Relaxed structures from a DFT study of a neutral Sb atom on Si's site in clean Si(001)-2×1, with its top layer of Ge

They can include metastable forms and reference structures, such as a clean host or a free molecule. Learned potentials proposed many of the starting structures, and made any amorphous part.

A slab (Ge16H32SbSi207, net moment 1 μB), relaxed in r2SCAN+rVV10 with the first 64 atoms held:
256
Lattice="15.3748 0 0 0 15.3748 0 0 0 32.5" pbc="T T F"
H 1.133 1.922 6
H 2.711 1.922 6
H 4.977 1.922 6
H 6.554 1.922 6
H 8.82 1.922 6
H 10.398 1.922 6
H 12.664 1.922 6
H 14.242 1.922 6
H 1.133 5.766 6
H 2.711 5.766 6
H 4.977 5.766 6
H 6.554 5.766 6
H 8.82 5.766 6
H 10.398 5.766 6
H 12.664 5.766 6
H 14.242 5.766 6
H 1.133 9.609 6
H 2.711 9.609 6
H 4.977 9.609 6
H 6.554 9.609 6
H 8.82 9.609 6
H 10.398 9.609 6
H 12.664 9.609 6
H 14.242 9.609 6
H 1.133 13.453 6
H 2.711 13.453 6
H 4.977 13.453 6
H 6.554 13.453 6
H 8.82 13.453 6
H 10.398 13.453 6
H 12.664 13.453 6
H 14.242 13.453 6
Si 0 1.922 6.968
Si 3.844 1.922 6.968
Si 7.687 1.922 6.968
Si 11.531 1.922 6.968
Si 0 5.766 6.968
Si 3.844 5.766 6.968
Si 7.687 5.766 6.968
Si 11.531 5.766 6.968
Si 0 9.609 6.968
Si 3.844 9.609 6.968
Si 7.687 9.609 6.968
Si 11.531 9.609 6.968
Si 0 13.453 6.968
Si 3.844 13.453 6.968
Si 7.687 13.453 6.968
Si 11.531 13.453 6.968
Si 0 0 8.327
Si 3.844 0 8.327
Si 7.687 0 8.327
Si 11.531 0 8.327
Si 0 3.844 8.327
Si 3.844 3.844 8.327
Si 7.687 3.844 8.327
Si 11.531 3.844 8.327
Si 0 7.687 8.327
Si 3.844 7.687 8.327
Si 7.687 7.687 8.327
Si 11.531 7.687 8.327
Si 0 11.531 8.327
Si 3.844 11.531 8.327
Si 7.687 11.531 8.327
Si 11.531 11.531 8.327
Si 1.922 0 9.681
Si 5.766 0 9.687
Si 9.609 0 9.681
Si 13.453 0 9.687
Si 1.922 3.844 9.681
Si 5.766 3.844 9.687
Si 9.609 3.844 9.682
Si 13.453 3.844 9.687
Si 1.922 7.687 9.681
Si 5.766 7.687 9.687
Si 9.609 7.687 9.682
Si 13.453 7.687 9.687
Si 1.922 11.531 9.681
Si 5.766 11.531 9.687
Si 9.609 11.531 9.681
Si 13.453 11.531 9.687
Si 1.922 1.922 11.038
Si 5.766 1.922 11.048
Si 9.609 1.922 11.038
Si 13.453 1.922 11.048
Si 1.922 5.765 11.037
Si 5.766 5.765 11.048
Si 9.609 5.765 11.038
Si 13.453 5.766 11.048
Si 1.922 9.609 11.037
Si 5.766 9.609 11.047
Si 9.609 9.609 11.038
Si 13.453 9.609 11.048
Si 1.922 13.453 11.037
Si 5.766 13.453 11.047
Si 9.609 13.453 11.037
Si 13.452 13.453 11.047
Si 0.006 1.921 12.402
Si 3.838 1.922 12.401
Si 7.694 1.921 12.402
Si 11.525 1.922 12.402
Si 0.006 5.765 12.401
Si 3.838 5.765 12.401
Si 7.694 5.765 12.401
Si 11.525 5.765 12.402
Si 0.006 9.609 12.402
Si 3.838 9.609 12.401
Si 7.693 9.609 12.402
Si 11.525 9.61 12.402
Si 0.005 13.453 12.399
Si 3.838 13.454 12.401
Si 7.693 13.453 12.401
Si 11.524 13.454 12.401
Si 3.833 0.001 13.761
Si 7.694 -0.001 13.761
Si 11.518 0 13.761
Si 0.012 3.844 13.761
Si 3.838 3.844 13.76
Si 7.701 3.843 13.761
Si 11.525 3.844 13.761
Si 0.006 7.687 13.76
Si 3.831 7.687 13.76
Si 7.694 7.687 13.761
Si 11.518 7.688 13.76
Si 0.01 11.532 13.759
Si 3.836 11.532 13.759
Si 7.7 11.531 13.76
Si 11.524 11.532 13.761
Si 0.007 15.372 13.759
Si 1.919 -0.001 15.137
Si 5.764 0.001 15.102
Si 9.605 0 15.141
Si 1.926 3.844 15.139
Si 5.77 3.842 15.099
Si 9.614 3.843 15.141
Si 13.457 3.843 15.102
Si 1.919 7.687 15.138
Si 5.761 7.687 15.1
Si 9.605 7.687 15.14
Si 13.449 7.687 15.099
Si 1.924 11.534 15.136
Si 5.768 11.533 15.098
Si 9.612 11.532 15.14
Si 13.455 11.532 15.1
Si 13.45 15.372 15.097
Si 13.456 1.918 16.448
Si 5.767 5.764 16.45
Si 5.762 9.611 16.447
Si 13.449 9.609 16.449
Si 1.921 1.92 16.503
Si 5.771 1.923 16.454
Si 9.612 1.922 16.509
Si 1.921 5.766 16.507
Si 9.612 5.765 16.508
Si 13.452 5.767 16.452
Si 1.915 9.613 16.5
Si 9.607 9.61 16.506
Si 1.927 13.454 16.507
Si 5.767 13.452 16.452
Si 9.609 13.453 16.509
Si 13.453 13.454 16.452
Si 3.872 1.915 17.832
Si 7.663 1.923 17.845
Si 11.566 1.914 17.835
Si 15.348 1.921 17.837
Si 3.874 5.765 17.837
Si 7.659 5.762 17.837
Si 11.56 5.766 17.842
Si 15.345 5.763 17.838
Si 3.865 9.619 17.828
Si 7.654 9.614 17.835
Si 11.557 9.606 17.839
Si 15.341 9.611 17.835
Si 3.877 13.456 17.843
Si 7.658 13.454 17.84
Si 11.56 13.457 17.84
Si 15.35 13.455 17.835
Si 3.918 0.003 19.204
Si 11.595 -0.001 19.206
Si 15.354 -0.001 19.197
Si 3.865 3.836 19.188
Si 7.636 3.848 19.208
Si 11.571 3.836 19.188
Si 15.308 3.841 19.198
Si 3.889 7.699 19.183
Si 7.655 7.689 19.187
Si 11.585 7.687 19.207
Si 15.333 7.688 19.192
Si 3.873 11.532 19.201
Si 7.623 11.531 19.2
Si 11.559 11.53 19.192
Si 15.313 11.533 19.192
Si 7.669 15.373 19.202
Si 1.952 0 20.464
Si 9.633 0.01 20.478
Si 1.898 3.838 20.46
Si 9.611 3.823 20.464
Si 1.929 7.69 20.455
Si 9.612 7.693 20.472
Si 1.9 11.532 20.463
Si 9.59 11.534 20.46
Si 13.485 0.002 20.645
Si 5.738 3.816 20.635
Si 5.775 7.72 20.618
Si 13.433 11.536 20.637
Si 5.802 0.009 20.653
Si 13.432 3.838 20.652
Si 13.468 7.68 20.654
Si 5.745 11.536 20.654
Si 1.935 1.921 21.809
Si 9.655 1.924 21.828
Si 1.888 5.766 21.789
Si 9.725 5.753 21.767
Si 1.92 9.608 21.8
Si 9.616 9.615 21.81
Si 1.928 13.453 21.806
Si 9.617 13.45 21.804
Si 5.616 5.781 21.949
Si 13.454 1.915 22.042
Si 13.462 9.616 22.024
Si 5.775 13.461 22.045
Si 13.461 13.452 22.032
Si 5.799 1.921 22.068
Si 13.438 5.759 22.051
Si 5.763 9.613 22.052
Si 3.782 1.793 23.31
Si 11.467 1.835 23.313
Si 0.082 2.049 23.3
Si 7.817 2.042 23.328
Si 0.063 5.629 23.304
Si 11.453 5.82 23.338
Si 3.702 5.902 23.305
Si 3.757 9.482 23.308
Si 11.472 9.507 23.3
Si 0.077 9.739 23.303
Si 7.769 9.813 23.314
Si 0.082 13.326 23.303
Si 7.779 13.34 23.307
Si 3.774 13.586 23.309
Si 11.467 13.587 23.302
Sb 7.738 5.634 23.431
Ge 0.942 0.002 24.116
Ge 2.895 3.831 24.121
Ge 0.923 7.684 24.114
Ge 2.905 11.539 24.116
Ge 10.602 11.55 24.122
Ge 8.687 15.365 24.1
Ge 8.792 7.89 24.221
Ge 10.834 3.811 24.479
Ge 3.321 0.002 24.92
Ge 11.049 0.01 24.896
Ge 0.517 3.839 24.918
Ge 3.302 7.693 24.926
Ge 11.158 7.691 24.912
Ge 0.527 11.532 24.915
Ge 8.22 11.578 24.938
Ge 8.357 3.642 25.137

A slab (Ge16H32SbSi207, net moment 1 μB), relaxed in r2SCAN+rVV10 with the first 64 atoms held:
256
Lattice="15.3748 0 0 0 15.3748 0 0 0 32.5" pbc="T T F"
H 1.133 1.922 6
H 2.711 1.922 6
H 4.977 1.922 6
H 6.554 1.922 6
H 8.82 1.922 6
H 10.398 1.922 6
H 12.664 1.922 6
H 14.242 1.922 6
H 1.133 5.766 6
H 2.711 5.766 6
H 4.977 5.766 6
H 6.554 5.766 6
H 8.82 5.766 6
H 10.398 5.766 6
H 12.664 5.766 6
H 14.242 5.766 6
H 1.133 9.609 6
H 2.711 9.609 6
H 4.977 9.609 6
H 6.554 9.609 6
H 8.82 9.609 6
H 10.398 9.609 6
H 12.664 9.609 6
H 14.242 9.609 6
H 1.133 13.453 6
H 2.711 13.453 6
H 4.977 13.453 6
H 6.554 13.453 6
H 8.82 13.453 6
H 10.398 13.453 6
H 12.664 13.453 6
H 14.242 13.453 6
Si 0 1.922 6.968
Si 3.844 1.922 6.968
Si 7.687 1.922 6.968
Si 11.531 1.922 6.968
Si 0 5.766 6.968
Si 3.844 5.766 6.968
Si 7.687 5.766 6.968
Si 11.531 5.766 6.968
Si 0 9.609 6.968
Si 3.844 9.609 6.968
Si 7.687 9.609 6.968
Si 11.531 9.609 6.968
Si 0 13.453 6.968
Si 3.844 13.453 6.968
Si 7.687 13.453 6.968
Si 11.531 13.453 6.968
Si 0 0 8.327
Si 3.844 0 8.327
Si 7.687 0 8.327
Si 11.531 0 8.327
Si 0 3.844 8.327
Si 3.844 3.844 8.327
Si 7.687 3.844 8.327
Si 11.531 3.844 8.327
Si 0 7.687 8.327
Si 3.844 7.687 8.327
Si 7.687 7.687 8.327
Si 11.531 7.687 8.327
Si 0 11.531 8.327
Si 3.844 11.531 8.327
Si 7.687 11.531 8.327
Si 11.531 11.531 8.327
Si 1.922 0 9.682
Si 5.766 0 9.687
Si 9.609 0 9.681
Si 13.453 0 9.687
Si 1.922 3.844 9.682
Si 5.766 3.844 9.687
Si 9.609 3.844 9.682
Si 13.453 3.844 9.687
Si 1.922 7.687 9.682
Si 5.766 7.687 9.687
Si 9.609 7.687 9.682
Si 13.453 7.687 9.687
Si 1.922 11.531 9.682
Si 5.766 11.531 9.687
Si 9.609 11.531 9.681
Si 13.453 11.531 9.687
Si 1.922 1.922 11.038
Si 5.766 1.922 11.048
Si 9.609 1.922 11.038
Si 13.453 1.922 11.048
Si 1.922 5.766 11.038
Si 5.766 5.766 11.047
Si 9.609 5.766 11.038
Si 13.452 5.765 11.048
Si 1.922 9.609 11.038
Si 5.766 9.609 11.048
Si 9.609 9.609 11.038
Si 13.453 9.609 11.048
Si 1.922 13.453 11.037
Si 5.766 13.453 11.047
Si 9.609 13.453 11.037
Si 13.451 13.453 11.047
Si 0.006 1.921 12.401
Si 3.839 1.922 12.401
Si 7.693 1.922 12.402
Si 11.524 1.922 12.402
Si 0.006 5.765 12.401
Si 3.839 5.766 12.401
Si 7.693 5.765 12.402
Si 11.525 5.766 12.402
Si 0.006 9.609 12.402
Si 3.839 9.61 12.402
Si 7.694 9.609 12.402
Si 11.525 9.61 12.402
Si 0.005 13.453 12.399
Si 3.839 13.453 12.401
Si 7.693 13.453 12.401
Si 11.524 13.453 12.401
Si 3.838 0 13.76
Si 7.7 -0.001 13.76
Si 11.523 0 13.761
Si 0.006 3.843 13.76
Si 3.832 3.844 13.761
Si 7.694 3.843 13.761
Si 11.518 3.844 13.761
Si 0.011 7.686 13.76
Si 3.838 7.688 13.76
Si 7.701 7.687 13.761
Si 11.525 7.688 13.761
Si 0.007 11.533 13.757
Si 3.835 11.532 13.761
Si 7.694 11.531 13.76
Si 11.518 11.532 13.76
Si 0.01 15.373 13.76
Si 5.77 -0.002 15.101
Si 9.611 -0.001 15.14
Si 13.454 -0.001 15.1
Si 1.918 3.844 15.138
Si 5.763 3.843 15.102
Si 9.605 3.843 15.14
Si 13.449 3.844 15.099
Si 1.925 7.687 15.138
Si 5.77 7.688 15.1
Si 9.613 7.688 15.14
Si 13.456 7.687 15.101
Si 1.92 11.534 15.135
Si 5.765 11.532 15.103
Si 9.605 11.532 15.14
Si 13.451 11.534 15.096
Si 1.925 15.372 15.135
Si 13.456 9.613 16.446
Si 1.915 1.919 16.5
Si 5.764 1.92 16.451
Si 9.606 1.921 16.508
Si 13.447 1.922 16.45
Si 1.921 5.765 16.505
Si 5.766 5.767 16.452
Si 9.61 5.765 16.508
Si 13.451 5.764 16.452
Si 1.921 9.612 16.5
Si 5.77 9.609 16.453
Si 9.611 9.61 16.508
Si 1.927 13.453 16.505
Si 5.77 13.454 16.456
Si 9.609 13.453 16.509
Si 13.454 13.452 16.451
Si 3.864 1.912 17.829
Si 7.656 1.916 17.841
Si 11.555 1.923 17.84
Si 15.341 1.92 17.834
Si 3.872 5.764 17.836
Si 7.659 5.768 17.84
Si 11.558 5.761 17.842
Si 15.345 5.767 17.837
Si 3.871 9.617 17.83
Si 7.663 9.608 17.844
Si 11.565 9.617 17.833
Si 15.348 9.613 17.833
Si 3.877 13.451 17.842
Si 7.662 13.454 17.846
Si 11.56 13.451 17.838
Si 15.351 13.455 17.833
Si 3.872 -0.001 19.2
Si 7.63 0 19.211
Si 11.559 -0.001 19.194
Si 15.314 -0.001 19.194
Si 3.884 3.832 19.183
Si 7.653 3.844 19.192
Si 11.581 3.841 19.209
Si 15.333 3.842 19.19
Si 3.863 7.696 19.184
Si 7.637 7.685 19.208
Si 11.571 7.694 19.184
Si 15.313 7.692 19.192
Si 3.915 11.529 19.202
Si 7.669 11.529 19.204
Si 11.597 11.532 19.203
Si 15.357 11.535 19.191
Si 1.9 0.001 20.466
Si 1.924 3.84 20.457
Si 9.609 3.827 20.48
Si 1.9 7.695 20.46
Si 9.614 7.704 20.466
Si 1.95 11.534 20.464
Si 9.636 11.526 20.478
Si 9.598 15.371 20.475
Si 5.769 3.809 20.621
Si 5.735 7.713 20.631
Si 13.434 7.694 20.641
Si 13.488 11.54 20.638
Si 13.432 15.373 20.637
Si 13.468 3.846 20.65
Si 5.799 11.524 20.652
Si 5.742 15.37 20.653
Si 1.914 1.924 21.804
Si 9.606 1.913 21.826
Si 1.881 5.766 21.785
Si 9.697 5.773 21.767
Si 1.935 9.613 21.806
Si 9.645 9.607 21.823
Si 1.927 13.454 21.806
Si 9.619 13.451 21.81
Si 5.596 5.752 21.945
Si 13.456 1.915 22.029
Si 13.447 5.775 22.035
Si 13.474 9.62 22.025
Si 5.769 13.446 22.043
Si 13.461 13.458 22.034
Si 5.754 1.917 22.054
Si 5.782 9.609 22.062
Si 7.76 1.722 23.302
Si 0.071 1.788 23.304
Si 11.465 2.036 23.303
Si 3.75 2.054 23.308
Si 3.688 5.63 23.305
Si 11.461 5.673 23.317
Si 0.063 5.897 23.3
Si 0.089 9.484 23.299
Si 7.803 9.509 23.311
Si 3.773 9.743 23.313
Si 11.494 9.765 23.3
Si 3.77 13.324 23.309
Si 11.465 13.334 23.302
Si 0.082 13.581 23.303
Si 7.772 13.573 23.299
Sb 7.715 5.866 23.425
Ge 0.913 3.841 24.119
Ge 2.888 7.702 24.119
Ge 0.941 11.533 24.118
Ge 8.664 11.552 24.101
Ge 2.903 15.372 24.116
Ge 10.595 15.369 24.116
Ge 10.689 7.74 24.181
Ge 8.728 3.631 24.289
Ge 3.291 3.84 24.928
Ge 11.119 3.84 24.932
Ge 0.514 7.689 24.913
Ge 3.318 11.535 24.921
Ge 11.028 11.548 24.912
Ge 8.222 15.332 24.923
Ge 0.526 15.372 24.915
Ge 8.341 7.891 25.094

A slab (Ge16H32SbSi207, net moment 1 μB), relaxed in r2SCAN+rVV10 with the first 64 atoms held:
256
Lattice="15.3748 0 0 0 15.3748 0 0 0 32.5" pbc="T T F"
H 1.133 1.922 6
H 2.711 1.922 6
H 4.977 1.922 6
H 6.554 1.922 6
H 8.82 1.922 6
H 10.398 1.922 6
H 12.664 1.922 6
H 14.242 1.922 6
H 1.133 5.766 6
H 2.711 5.766 6
H 4.977 5.766 6
H 6.554 5.766 6
H 8.82 5.766 6
H 10.398 5.766 6
H 12.664 5.766 6
H 14.242 5.766 6
H 1.133 9.609 6
H 2.711 9.609 6
H 4.977 9.609 6
H 6.554 9.609 6
H 8.82 9.609 6
H 10.398 9.609 6
H 12.664 9.609 6
H 14.242 9.609 6
H 1.133 13.453 6
H 2.711 13.453 6
H 4.977 13.453 6
H 6.554 13.453 6
H 8.82 13.453 6
H 10.398 13.453 6
H 12.664 13.453 6
H 14.242 13.453 6
Si 0 1.922 6.968
Si 3.844 1.922 6.968
Si 7.687 1.922 6.968
Si 11.531 1.922 6.968
Si 0 5.766 6.968
Si 3.844 5.766 6.968
Si 7.687 5.766 6.968
Si 11.531 5.766 6.968
Si 0 9.609 6.968
Si 3.844 9.609 6.968
Si 7.687 9.609 6.968
Si 11.531 9.609 6.968
Si 0 13.453 6.968
Si 3.844 13.453 6.968
Si 7.687 13.453 6.968
Si 11.531 13.453 6.968
Si 0 0 8.327
Si 3.844 0 8.327
Si 7.687 0 8.327
Si 11.531 0 8.327
Si 0 3.844 8.327
Si 3.844 3.844 8.327
Si 7.687 3.844 8.327
Si 11.531 3.844 8.327
Si 0 7.687 8.327
Si 3.844 7.687 8.327
Si 7.687 7.687 8.327
Si 11.531 7.687 8.327
Si 0 11.531 8.327
Si 3.844 11.531 8.327
Si 7.687 11.531 8.327
Si 11.531 11.531 8.327
Si 1.922 0 9.682
Si 5.766 0 9.687
Si 9.609 0 9.682
Si 13.453 0.001 9.686
Si 1.922 3.844 9.682
Si 5.765 3.844 9.687
Si 9.609 3.844 9.682
Si 13.453 3.844 9.687
Si 1.922 7.687 9.682
Si 5.766 7.687 9.687
Si 9.609 7.687 9.682
Si 13.453 7.687 9.687
Si 1.922 11.531 9.682
Si 5.765 11.531 9.687
Si 9.609 11.531 9.682
Si 13.453 11.53 9.686
Si 1.922 1.922 11.038
Si 5.766 1.922 11.047
Si 9.61 1.922 11.038
Si 13.453 1.922 11.048
Si 1.922 5.766 11.038
Si 5.766 5.766 11.048
Si 9.61 5.766 11.038
Si 13.453 5.766 11.048
Si 1.922 9.609 11.038
Si 5.766 9.609 11.047
Si 9.61 9.609 11.038
Si 13.453 9.609 11.048
Si 1.922 13.453 11.038
Si 5.766 13.453 11.047
Si 9.609 13.453 11.038
Si 13.453 13.453 11.045
Si 0.006 1.922 12.402
Si 3.838 1.922 12.401
Si 7.693 1.921 12.401
Si 11.525 1.922 12.402
Si 0.006 5.765 12.402
Si 3.838 5.766 12.401
Si 7.693 5.765 12.401
Si 11.525 5.766 12.402
Si 0.006 9.609 12.402
Si 3.838 9.61 12.401
Si 7.693 9.609 12.401
Si 11.525 9.609 12.402
Si 0.004 13.452 12.399
Si 3.838 13.453 12.401
Si 7.693 13.453 12.401
Si 11.527 13.453 12.399
Si 3.832 0 13.76
Si 7.694 -0.001 13.76
Si 11.522 -0.001 13.759
Si 0.011 3.844 13.762
Si 3.837 3.844 13.76
Si 7.7 3.843 13.76
Si 11.526 3.844 13.761
Si 0.006 7.687 13.761
Si 3.831 7.688 13.76
Si 7.694 7.687 13.76
Si 11.52 7.687 13.762
Si 0.009 11.532 13.759
Si 3.837 11.532 13.76
Si 7.699 11.531 13.76
Si 11.526 11.533 13.759
Si 0.005 15.373 13.759
Si 13.451 0 15.102
Si 1.926 3.843 15.139
Si 5.769 3.842 15.099
Si 9.613 3.843 15.139
Si 13.456 3.844 15.103
Si 1.918 7.688 15.139
Si 5.762 7.689 15.099
Si 9.606 7.688 15.139
Si 13.45 7.687 15.103
Si 1.924 11.535 15.135
Si 5.768 11.533 15.101
Si 9.614 11.535 15.135
Si 13.455 11.531 15.102
Si 1.917 15.371 15.135
Si 5.763 15.373 15.101
Si 9.608 15.371 15.135
Si 5.766 5.766 16.447
Si 1.916 1.917 16.5
Si 5.767 1.921 16.452
Si 9.618 1.917 16.5
Si 13.456 1.922 16.454
Si 1.919 5.766 16.508
Si 9.612 5.766 16.508
Si 13.453 5.766 16.454
Si 1.914 9.614 16.5
Si 5.764 9.61 16.452
Si 9.615 9.614 16.5
Si 13.45 9.609 16.454
Si 1.923 13.453 16.508
Si 5.766 13.453 16.456
Si 9.608 13.453 16.508
Si 13.453 13.453 16.453
Si 3.866 1.906 17.828
Si 7.668 1.909 17.829
Si 11.562 1.918 17.839
Si 15.349 1.922 17.842
Si 3.875 5.767 17.835
Si 7.656 5.764 17.835
Si 11.56 5.768 17.843
Si 15.346 5.763 17.843
Si 3.863 9.622 17.829
Si 7.665 9.625 17.828
Si 11.557 9.609 17.842
Si 15.344 9.613 17.839
Si 3.873 13.454 17.843
Si 7.659 13.452 17.843
Si 11.558 13.455 17.838
Si 15.348 13.451 17.838
Si 7.664 -0.001 19.204
Si 3.845 3.833 19.176
Si 7.661 3.833 19.184
Si 11.566 3.842 19.194
Si 15.318 3.843 19.206
Si 3.87 7.698 19.183
Si 7.686 7.698 19.176
Si 11.588 7.688 19.206
Si 15.34 7.689 19.193
Si 3.867 11.533 19.204
Si 7.628 11.533 19.209
Si 11.556 11.534 19.196
Si 15.314 11.533 19.202
Si 3.904 15.373 19.208
Si 11.592 15.372 19.202
Si 15.35 15.372 19.195
Si 9.631 0 20.476
Si 1.904 3.838 20.486
Si 9.609 3.838 20.48
Si 1.923 7.693 20.479
Si 9.627 7.694 20.487
Si 1.9 11.532 20.476
Si 9.592 11.535 20.474
Si 1.939 15.371 20.473
Si 5.745 3.701 20.563
Si 13.432 3.841 20.648
Si 13.474 7.69 20.648
Si 5.786 7.831 20.563
Si 13.427 11.537 20.641
Si 13.479 15.369 20.641
Si 5.74 11.544 20.653
Si 5.791 15.361 20.653
Si 1.919 1.914 21.816
Si 9.621 1.92 21.816
Si 1.881 5.77 21.811
Si 9.65 5.762 21.812
Si 1.91 9.612 21.815
Si 9.612 9.618 21.816
Si 1.921 13.452 21.815
Si 9.611 13.454 21.816
Si 13.455 1.912 22.028
Si 13.453 5.765 22.036
Si 13.451 9.619 22.028
Si 13.453 13.453 22.039
Si 5.772 1.886 22.073
Sb 5.766 5.766 22.119
Si 5.759 9.646 22.073
Si 5.766 13.453 22.051
Si 3.753 1.79 23.318
Si 11.468 1.782 23.301
Si 0.069 2.032 23.3
Si 7.789 2.045 23.316
Si 0.055 5.638 23.314
Si 11.476 5.892 23.315
Si 3.742 9.485 23.316
Si 11.463 9.499 23.3
Si 0.064 9.749 23.3
Si 7.779 9.74 23.318
Si 0.075 13.321 23.306
Si 7.766 13.318 23.309
Si 3.765 13.587 23.309
Si 11.457 13.584 23.306
Si 7.966 5.616 23.458
Si 3.565 5.914 23.458
Ge 10.656 3.83 24.148
Ge 0.874 7.701 24.15
Ge 2.899 11.544 24.119
Ge 10.601 11.54 24.124
Ge 0.93 15.365 24.125
Ge 8.631 15.361 24.12
Ge 2.839 3.793 24.19
Ge 8.691 7.737 24.192
Ge 11.006 -0.001 24.914
Ge 0.458 3.822 24.919
Ge 11.072 7.709 24.919
Ge 0.526 11.532 24.914
Ge 8.225 11.535 24.923
Ge 3.307 15.37 24.923
Ge 8.291 3.768 25.003
Ge 3.238 7.762 25.003
